Relaxed structures from a DFT study of Sr on Zr's site in ZrO2 (P21/c)

They can include metastable forms and reference structures, such as a clean host or a free molecule. Learned potentials proposed many of the starting structures, and made any amorphous part.

A periodic cell (O96SrZr47, charge -2), relaxed in HSE06:
144
Lattice="-4.2653 -10.3944 -5.2491 4.2653 -10.3944 5.2491 -11.1837 5.1972 5.2491" pbc="T T T"
Zr -3.353 -10.177 -3.712
O -4.954 -9.075 -2.699
O -4.494 -11.727 -2.461
O -4.486 -6.553 -2.514
O -2.611 -14.688 -1.837
O -7.773 -9.51 -1.828
O -2.601 -9.503 -1.829
O -2.65 -4.378 -1.809
Zr -6.051 -10.616 -1.521
Zr -6.049 -5.42 -1.538
Zr -3.819 -13.211 -1.1
Zr -8.959 -8.016 -1.099
Zr -3.822 -8.027 -1.097
O -2.09 -17.296 -0.786
O -7.252 -12.11 -0.803
O -2.124 -12.089 -0.787
O -12.377 -6.915 -0.803
O -7.243 -6.919 -0.806
O -2.103 -6.93 -0.802
O -5.39 -14.317 -0.123
O -0.246 -14.307 -0.125
O -10.522 -9.136 -0.122
O -5.404 -9.138 -0.106
O -0.222 -9.136 -0.126
O -5.414 -3.951 -0.11
O -0.223 -3.967 -0.11
O -10.5 -3.937 -0.12
O -0.094 -19.368 0.048
O -4.934 -11.659 0.136
O -10.06 -6.463 0.124
O -4.921 -6.472 0.104
O -3.062 -13.886 0.795
O -8.208 -8.675 0.803
O -3.088 -8.689 0.79
O -13.231 -3.547 0.788
O -8.207 -3.465 0.814
O -3.1 -3.525 0.865
Zr -1.316 -17.977 1.1
Zr -6.5 -12.779 1.098
Zr -1.344 -12.778 1.096
Zr -11.642 -7.581 1.092
Zr -6.493 -7.583 1.092
Zr -1.362 -7.581 1.098
Zr -11.616 -2.383 1.109
Zr -6.488 -2.372 1.096
Zr -1.353 -2.397 1.091
Zr -4.253 -15.369 1.532
Zr 0.907 -15.365 1.525
Zr -9.404 -10.176 1.536
Zr -4.261 -10.184 1.535
Zr 0.894 -10.171 1.501
Zr -9.394 -4.979 1.526
Zr -4.276 -4.997 1.529
Zr 0.905 -4.978 1.519
Zr -4.243 0.226 1.518
O -2.55 -16.471 1.831
O -7.687 -11.28 1.826
O -2.567 -11.303 1.833
O -12.815 -6.102 1.849
O -7.667 -6.06 1.794
O -2.554 -6.099 1.836
O -7.684 -0.869 1.818
O -2.537 -0.881 1.823
O -0.686 -14.275 2.492
O -5.814 -14.249 2.507
O -5.835 -9.061 2.507
O -0.845 -9.054 2.468
O -10.965 -9.038 2.507
O -10.951 -3.862 2.514
O -5.828 -3.861 2.504
O -0.676 -3.877 2.509
O -5.823 1.341 2.503
O -0.232 -11.743 2.729
O -10.487 -6.524 2.742
O -5.363 -6.55 2.724
O -0.219 -6.524 2.74
O -5.366 -1.334 2.741
O -5.348 -16.931 2.755
O -10.499 -11.661 2.766
O -5.371 -11.73 2.753
O -10.498 -1.335 2.751
O 1.418 -9.43 3.321
O -8.619 -14.713 3.432
O -3.5 -14.705 3.433
O -8.644 -9.516 3.417
O -3.528 -9.533 3.437
O -8.642 -4.322 3.427
O -3.52 -4.338 3.445
O -8.647 0.902 3.412
Zr -6.927 -15.809 3.728
Zr -12.081 -10.606 3.735
Zr -6.925 -10.603 3.726
Zr -1.774 -10.601 3.705
Zr -12.074 -5.428 3.722
Zr -6.927 -5.421 3.714
Zr -1.795 -5.411 3.722
Zr -12.087 -0.229 3.725
Zr -6.939 -0.208 3.712
Zr -9.835 -8.014 4.148
Zr -4.697 -8.014 4.149
Zr 0.421 -7.991 4.144
Zr -4.698 -2.825 4.149
Zr -9.868 2.407 4.145
Zr -9.803 -13.194 4.165
Zr -4.684 -13.202 4.156
Zr 0.456 -13.23 4.176
Zr -9.831 -2.818 4.157
O -8.087 -6.966 4.373
O -2.974 -6.928 4.44
O -8.122 -1.698 4.433
O 2.136 -12.313 4.511
O -8.105 -12.091 4.462
O -2.973 -12.108 4.452
O -6.255 -9.134 5.132
O -1.124 -9.124 5.139
O -6.263 -3.933 5.107
O -10.986 -6.477 5.337
O -5.793 -6.443 5.312
O -5.785 -11.651 5.373
O -0.655 -11.652 5.367
O -10.94 -11.605 5.367
O -0.682 -6.433 5.382
O -10.955 -1.28 5.371
O -5.796 -1.26 5.368
O -10.853 3.841 5.5
O -9.081 -8.713 6.027
O 1.228 -8.694 6.036
O -9.067 -3.47 6.029
O -3.926 -3.485 6.033
O -9.05 1.67 6.031
O -3.946 -8.666 6.052
Zr -7.367 -7.552 6.34
Zr -7.356 -2.362 6.346
Zr -2.232 -7.571 6.351
Zr -5.145 -10.159 6.786
Zr -5.134 -4.987 6.774
O -8.634 -6.119 6.868
O -8.571 -11.305 7.08
O -3.373 -6.048 7.057
O -8.571 -0.894 7.088
O -6.55 -3.723 7.693
O -6.747 -9.088 7.764
O -6.092 -6.626 7.867
Sr -7.82 -5.335 9.003

A periodic cell (O96SrZr47, charge -2), relaxed in DD-r2SCAN (20.6% exact exchange):
144
Lattice="-4.2734 -10.3983 -5.2344 4.2734 -10.3983 5.2344 -11.1317 5.1992 5.2344" pbc="T T T"
Zr -3.357 -10.185 -3.702
O -4.955 -9.073 -2.686
O -4.481 -11.733 -2.463
O -4.473 -6.558 -2.514
O -2.628 -14.723 -1.805
O -7.775 -9.542 -1.8
O -2.618 -9.534 -1.799
O -2.672 -4.415 -1.776
Zr -6.036 -10.614 -1.518
Zr -6.033 -5.415 -1.533
Zr -3.811 -13.209 -1.097
Zr -8.936 -8.012 -1.096
Zr -3.814 -8.024 -1.095
O -2.061 -17.341 -0.816
O -7.21 -12.143 -0.829
O -2.098 -12.121 -0.81
O -2.076 -6.962 -0.827
O -12.323 -6.944 -0.823
O -7.203 -6.948 -0.828
O -5.38 -14.325 -0.117
O -0.249 -14.317 -0.117
O -10.496 -9.141 -0.115
O -5.394 -9.144 -0.1
O -0.227 -9.141 -0.12
O -5.403 -3.954 -0.105
O -0.225 -3.973 -0.1
O -10.476 -3.939 -0.114
O -0.098 -19.379 0.052
O -4.909 -11.66 0.128
O -10.02 -6.461 0.116
O -4.897 -6.47 0.098
O -3.069 -13.862 0.817
O -3.095 -8.661 0.811
O -8.198 -8.648 0.825
O -13.207 -3.518 0.811
O -8.197 -3.437 0.836
O -3.114 -3.481 0.893
Zr -1.307 -17.988 1.098
Zr -6.472 -12.787 1.094
Zr -1.332 -12.788 1.093
Zr -11.6 -7.588 1.089
Zr -6.466 -7.588 1.09
Zr -1.35 -7.586 1.092
Zr -11.571 -2.387 1.106
Zr -6.461 -2.378 1.093
Zr -1.341 -2.402 1.086
Zr -4.235 -15.379 1.527
Zr 0.911 -15.377 1.522
Zr -9.369 -10.183 1.531
Zr -4.241 -10.191 1.529
Zr 0.899 -10.181 1.499
Zr -9.359 -4.985 1.522
Zr -4.256 -5 1.523
Zr 0.91 -4.986 1.516
Zr -4.225 0.222 1.512
O -2.512 -16.446 1.798
O -7.634 -11.254 1.795
O -2.531 -11.278 1.803
O -12.75 -6.077 1.821
O -2.516 -6.066 1.803
O -7.616 -6.033 1.767
O -7.632 -0.842 1.79
O -2.496 -0.847 1.785
O -5.793 -14.25 2.507
O -0.678 -14.277 2.492
O -5.812 -9.06 2.506
O -10.929 -9.039 2.508
O -0.839 -9.046 2.466
O -10.914 -3.86 2.514
O -5.808 -3.859 2.504
O -0.669 -3.873 2.508
O -5.802 1.345 2.503
O -5.313 -16.938 2.739
O -0.213 -11.753 2.711
O -5.334 -11.736 2.738
O -5.327 -6.552 2.711
O -10.436 -6.529 2.728
O -0.197 -6.527 2.725
O -10.447 -1.337 2.737
O -5.328 -1.336 2.725
O -10.448 -11.668 2.75
O -8.599 -14.744 3.446
O -3.494 -14.738 3.447
O -3.52 -9.562 3.45
O -8.623 -9.547 3.432
O 1.382 -9.498 3.358
O -8.622 -4.352 3.446
O -8.623 0.877 3.425
O -3.514 -4.368 3.46
Zr -6.89 -15.809 3.717
Zr -12.027 -10.605 3.723
Zr -6.886 -10.601 3.716
Zr -1.749 -10.598 3.695
Zr -12.021 -5.423 3.711
Zr -6.891 -5.418 3.707
Zr -1.771 -5.407 3.711
Zr -12.035 -0.221 3.714
Zr -6.899 -0.202 3.702
Zr -4.653 -13.201 4.144
Zr -9.788 -8.011 4.138
Zr -4.665 -8.012 4.136
Zr 0.437 -7.992 4.131
Zr -9.787 -2.813 4.147
Zr -4.666 -2.82 4.136
Zr -9.822 2.413 4.135
Zr -9.76 -13.193 4.154
Zr 0.472 -13.226 4.161
O -8.023 -6.999 4.336
O -8.04 -12.124 4.424
O -2.925 -12.139 4.416
O -2.926 -6.956 4.403
O -8.058 -1.728 4.397
O 2.184 -12.362 4.462
O -6.222 -9.139 5.125
O -1.11 -9.128 5.132
O -6.231 -3.936 5.101
O -0.621 -11.652 5.343
O -10.878 -11.609 5.346
O -10.923 -6.477 5.318
O -5.745 -6.443 5.293
O -10.892 -1.276 5.347
O -5.747 -1.257 5.346
O -5.735 -11.651 5.351
O -0.648 -6.433 5.358
O -10.791 3.846 5.476
O -9.049 -8.684 6.038
O 1.225 -8.661 6.047
O -3.908 -3.458 6.038
O -9.042 -3.436 6.047
O -9.014 1.696 6.039
O -3.927 -8.642 6.056
Zr -7.316 -7.559 6.323
Zr -2.197 -7.577 6.333
Zr -7.305 -2.367 6.329
Zr -5.101 -10.167 6.767
O -8.551 -6.081 6.816
Zr -5.093 -4.992 6.756
O -8.495 -11.278 7.035
O -3.317 -6.024 7.015
O -8.494 -0.863 7.044
O -6.7 -9.087 7.749
O -6.507 -3.721 7.678
O -6.037 -6.629 7.842
Sr -7.764 -5.334 8.981

A periodic cell (O96SrZr47, charge -2), relaxed in r2SCAN:
144
Lattice="-4.2817 -10.4501 -5.2588 4.2817 -10.4501 5.2588 -11.1779 5.2251 5.2588" pbc="T T T"
Zr -3.366 -10.232 -3.721
O -4.974 -9.119 -2.701
O -4.491 -11.792 -2.474
O -4.483 -6.592 -2.525
O -2.636 -14.8 -1.808
O -7.801 -9.593 -1.804
O -2.626 -9.587 -1.803
O -2.68 -4.44 -1.779
Zr -6.053 -10.671 -1.523
Zr -6.051 -5.446 -1.539
Zr -3.825 -13.28 -1.104
Zr -8.969 -8.057 -1.103
Zr -3.828 -8.068 -1.102
O -2.067 -17.432 -0.826
O -7.234 -12.207 -0.838
O -2.103 -12.186 -0.819
O -12.365 -6.982 -0.831
O -7.228 -6.985 -0.836
O -2.082 -7.001 -0.836
O -5.402 -14.397 -0.119
O -0.254 -14.389 -0.119
O -10.537 -9.187 -0.116
O -5.417 -9.19 -0.102
O -0.231 -9.188 -0.12
O -10.517 -3.96 -0.115
O -5.426 -3.974 -0.106
O -0.229 -3.993 -0.101
O -0.102 -19.476 0.049
O -4.923 -11.717 0.129
O -10.052 -6.493 0.118
O -4.911 -6.501 0.098
O -3.082 -13.926 0.826
O -8.228 -8.688 0.833
O -3.108 -8.7 0.82
O -13.256 -3.531 0.821
O -8.227 -3.452 0.844
O -3.126 -3.494 0.903
Zr -1.311 -18.074 1.104
Zr -6.494 -12.847 1.101
Zr -1.337 -12.848 1.1
Zr -11.64 -7.621 1.097
Zr -6.488 -7.621 1.096
Zr -1.355 -7.619 1.099
Zr -11.612 -2.394 1.114
Zr -6.483 -2.385 1.1
Zr -1.346 -2.41 1.093
Zr -4.254 -15.451 1.532
Zr 0.911 -15.449 1.527
Zr -9.406 -10.23 1.536
Zr -4.259 -10.237 1.534
Zr 0.898 -10.228 1.504
Zr -9.396 -5.005 1.528
Zr -4.275 -5.021 1.528
Zr 0.909 -5.006 1.521
Zr -4.244 0.228 1.518
O -2.522 -16.524 1.801
O -7.663 -11.307 1.799
O -2.541 -11.33 1.805
O -12.796 -6.102 1.823
O -7.646 -6.061 1.771
O -2.527 -6.092 1.806
O -7.662 -0.844 1.794
O -2.507 -0.847 1.788
O -5.821 -14.321 2.517
O -0.687 -14.348 2.503
O -10.974 -9.084 2.519
O -5.839 -9.104 2.517
O -0.849 -9.089 2.477
O -10.959 -3.878 2.525
O -5.835 -3.877 2.515
O -0.678 -3.891 2.518
O -5.829 1.352 2.514
O -0.214 -11.812 2.725
O -10.473 -6.563 2.742
O -5.345 -6.585 2.724
O -0.197 -6.56 2.738
O -5.347 -1.343 2.739
O -5.332 -17.024 2.752
O -5.353 -11.795 2.751
O -10.485 -11.728 2.764
O -10.483 -1.345 2.751
O 1.38 -9.553 3.38
O -8.659 0.878 3.446
O -8.636 -14.822 3.467
O -3.511 -14.814 3.468
O -8.657 -9.598 3.453
O -3.536 -9.613 3.47
O -8.657 -4.376 3.467
O -3.532 -4.393 3.48
Zr -6.917 -15.892 3.736
Zr -12.074 -10.663 3.743
Zr -6.913 -10.658 3.735
Zr -1.757 -10.655 3.714
Zr -12.067 -5.455 3.731
Zr -6.918 -5.449 3.726
Zr -1.78 -5.437 3.73
Zr -12.081 -0.227 3.734
Zr -6.927 -0.208 3.722
Zr 0.43 -8.036 4.147
Zr -9.801 -13.262 4.172
Zr -4.677 -13.271 4.161
Zr 0.467 -13.296 4.179
Zr -9.83 -8.055 4.154
Zr -4.688 -8.056 4.153
Zr -9.829 -2.831 4.165
Zr -4.69 -2.839 4.153
Zr -9.864 2.421 4.152
O -8.074 -12.187 4.44
O -2.941 -12.202 4.431
O -8.058 -7.035 4.353
O -2.942 -6.993 4.419
O -8.092 -1.74 4.413
O 2.187 -12.427 4.479
O -6.255 -9.184 5.148
O -6.263 -3.956 5.124
O -1.125 -9.174 5.155
O -10.965 -6.509 5.344
O -5.768 -6.475 5.319
O -10.92 -11.666 5.372
O -5.758 -11.707 5.377
O -0.627 -11.709 5.368
O -0.655 -6.464 5.384
O -10.934 -1.282 5.373
O -5.771 -1.263 5.371
O -10.833 3.868 5.501
O -9.089 -8.723 6.071
O -3.949 -8.682 6.089
O 1.22 -8.7 6.081
O -9.082 -3.451 6.081
O -3.929 -3.472 6.071
O -9.055 1.709 6.073
Zr -7.347 -7.593 6.353
Zr -2.211 -7.611 6.365
Zr -7.338 -2.373 6.361
Zr -5.13 -10.213 6.797
O -8.589 -6.108 6.845
Zr -5.121 -5.013 6.784
O -3.339 -6.051 7.043
O -8.533 -11.33 7.063
O -8.533 -0.864 7.072
O -6.545 -3.741 7.714
O -6.738 -9.131 7.785
O -6.065 -6.663 7.88
Sr -7.8 -5.364 9.021
